Relaxed structures: Fm-3m NaF(100) on I-42d CuPN2(101)

4 cells of NaF(100) on 2 of CuPN2(101), with [001] along [010]; the film is strained by −2.1% and −2.5% in the plane and +1.0% along its normal. The learned potential PET-MAD placed the film on the substrate, for up to three pairs of terminations. DFT then relaxed up to 6 Å on each side of the interface, with the rest of the substrate held and the rest of the film rigid, and the same atoms of each slab alone.

The interface (20 Cu, 32 F, 40 N, 32 Na and 20 P atoms), relaxed in r2SCAN+rVV10:
144
Lattice="4.45 0 0 0 8.8651 0 0 0 51.2" pbc="T T F"
Cu 0.013 6.995 6.697
N 1.547 8.017 6.81
Cu 0.218 0.445 7.514
N 1.122 2.101 8.118
P 4.418 3.327 8.121
N 3.306 6.464 8.146
P 2.208 7.699 8.216
N 3.008 0.247 8.755
N 0.755 4.657 8.807
P 2.24 1.656 9.196
P 0.005 6.029 9.221
N 3.362 2.832 9.461
N 1.129 7.242 9.464
Cu 2.23 4.378 10.099
Cu 0.007 8.808 10.152
N 1.469 1.325 10.669
N 3.678 5.767 10.689
Cu 4.431 2.68 11.135
Cu 2.224 7.136 11.15
N 1.111 4.273 11.944
N 3.335 8.707 11.949
P 2.218 1.048 12.088
P 4.445 5.477 12.094
N 2.961 2.434 12.589
N 0.736 6.867 12.589
P 2.225 3.821 13.07
P 0 8.254 13.07
N 1.113 0.587 13.225
N 3.337 5.02 13.225
Cu 0 2.164 14.032
Cu 2.225 6.596 14.032
N 1.489 3.551 14.513
N 3.714 7.983 14.513
Cu 2.225 0.506 14.994
Cu 0 4.938 14.994
N 3.337 2.082 15.801
N 1.113 6.515 15.801
P 2.225 3.28 15.956
P 0 7.713 15.956
N 0.736 0.235 16.438
N 2.961 4.668 16.438
P 0 1.623 16.919
P 2.225 6.055 16.919
N 1.113 2.821 17.074
N 3.337 7.253 17.074
Cu 0 4.397 17.881
Cu 2.225 8.83 17.881
N 3.714 1.352 18.362
N 1.489 5.785 18.362
Cu 2.225 2.74 18.843
Cu 0 7.172 18.843
N 3.337 4.316 19.65
N 1.113 8.749 19.65
P 0 1.082 19.805
P 2.225 5.514 19.805
N 0.736 2.469 20.286
N 2.961 6.902 20.286
P 4.44 3.853 20.79
P 2.219 8.29 20.778
N 3.339 0.629 20.939
N 1.114 5.053 20.931
Cu 0.011 6.611 21.713
Cu 2.21 2.202 21.781
N 3.699 3.585 22.23
N 1.459 8.02 22.192
Cu 2.199 4.97 22.724
Cu 4.432 0.601 22.76
N 3.364 6.557 23.376
N 1.133 2.099 23.462
P 2.241 7.765 23.639
P 4.446 3.268 23.71
N 2.982 0.256 24.101
N 0.754 4.676 24.181
P 4.402 6.116 24.616
N 1.113 7.279 24.722
P 2.195 1.585 24.775
N 3.349 2.805 24.812
Cu 2.432 4.484 25.372
N 3.629 5.915 25.997
Cu 1.994 6.819 26.354
Na 4.228 2.373 28.205
Na 1.974 0.25 28.344
F 1.948 6.83 28.303
F 4.199 0.112 28.354
F 2.004 2.399 28.387
Na 4.18 6.746 28.373
Na 2.023 4.544 28.499
F 4.253 4.557 28.561
F 1.982 0.144 30.656
Na 4.207 0.163 30.658
Na 1.993 2.374 30.681
F 4.218 2.355 30.696
Na 1.978 6.814 30.739
F 4.203 6.803 30.675
F 2.001 4.612 30.75
Na 4.226 4.563 30.765
Na 1.987 0.164 32.997
F 4.212 0.151 32.992
F 1.99 2.373 33.004
Na 4.215 2.366 33.003
Na 1.992 4.587 33.035
F 4.217 4.591 33.033
F 1.985 6.811 33.012
Na 4.21 6.808 33.013
F 1.989 0.157 35.321
Na 4.214 0.157 35.321
Na 1.989 2.373 35.321
F 4.214 2.373 35.321
F 1.989 4.59 35.321
Na 4.214 4.59 35.321
Na 1.989 6.806 35.321
F 4.214 6.806 35.321
Na 1.989 0.157 37.617
F 4.214 0.157 37.617
F 1.989 2.373 37.617
Na 4.214 2.373 37.617
Na 1.989 4.59 37.617
F 4.214 4.59 37.617
F 1.989 6.806 37.617
Na 4.214 6.806 37.617
F 1.989 0.157 39.912
Na 4.214 0.157 39.912
Na 1.989 2.373 39.912
F 4.214 2.373 39.912
F 1.989 4.59 39.912
Na 4.214 4.59 39.912
Na 1.989 6.806 39.912
F 4.214 6.806 39.912
Na 1.994 0.161 42.224
F 4.221 0.161 42.216
F 1.996 2.378 42.216
Na 4.22 2.377 42.224
Na 1.994 4.593 42.224
F 4.221 4.594 42.216
F 1.996 6.81 42.216
Na 4.22 6.81 42.224
Na 4.214 0.156 44.514
Na 1.989 2.372 44.514
Na 4.214 4.588 44.514
Na 1.989 6.805 44.514
F 1.989 0.157 44.554
F 4.214 2.373 44.554
F 1.989 4.589 44.554
F 4.214 6.805 44.554

The strained slab of Fm-3m NaF(100) alone (32 F and 32 Na atoms), relaxed in r2SCAN+rVV10:
64
Lattice="4.45 0 0 0 8.8651 0 0 0 30.24" pbc="T T F"
F 4.214 0.166 7.043
F 1.989 2.383 7.045
F 4.213 4.6 7.044
F 1.989 6.816 7.045
Na 1.99 0.165 7.063
Na 4.213 2.384 7.056
Na 1.988 4.601 7.066
Na 4.214 6.816 7.057
F 1.988 0.168 9.364
Na 4.213 0.168 9.358
Na 1.989 2.384 9.358
F 4.214 2.384 9.361
F 1.988 4.601 9.365
Na 4.213 4.6 9.361
Na 1.988 6.817 9.36
F 4.213 6.816 9.363
Na 1.988 0.169 11.672
F 4.214 0.169 11.671
F 1.989 2.385 11.671
Na 4.213 2.385 11.67
Na 1.988 4.601 11.675
F 4.214 4.601 11.672
F 1.989 6.818 11.672
Na 4.213 6.817 11.672
F 1.989 0.17 13.98
Na 4.214 0.17 13.98
Na 1.989 2.386 13.98
F 4.214 2.386 13.98
F 1.989 4.602 13.98
Na 4.214 4.602 13.98
Na 1.989 6.818 13.98
F 4.214 6.818 13.98
Na 1.989 0.17 16.275
F 4.214 0.17 16.275
F 1.989 2.386 16.275
Na 4.214 2.386 16.275
Na 1.989 4.602 16.275
F 4.214 4.602 16.275
F 1.989 6.818 16.275
Na 4.214 6.818 16.275
F 1.989 0.17 18.571
Na 4.214 0.17 18.571
Na 1.989 2.386 18.571
F 4.214 2.386 18.571
F 1.989 4.602 18.571
Na 4.214 4.602 18.571
Na 1.989 6.818 18.571
F 4.214 6.818 18.571
Na 1.995 0.173 20.883
F 4.221 0.174 20.875
F 1.996 2.39 20.875
Na 4.22 2.389 20.883
Na 1.995 4.606 20.883
F 4.221 4.606 20.875
F 1.996 6.822 20.875
Na 4.22 6.822 20.883
F 1.99 0.169 23.213
Na 4.214 0.168 23.173
Na 1.989 2.384 23.173
F 4.215 2.385 23.213
F 1.99 4.601 23.213
Na 4.214 4.601 23.173
Na 1.989 6.817 23.173
F 4.215 6.818 23.213
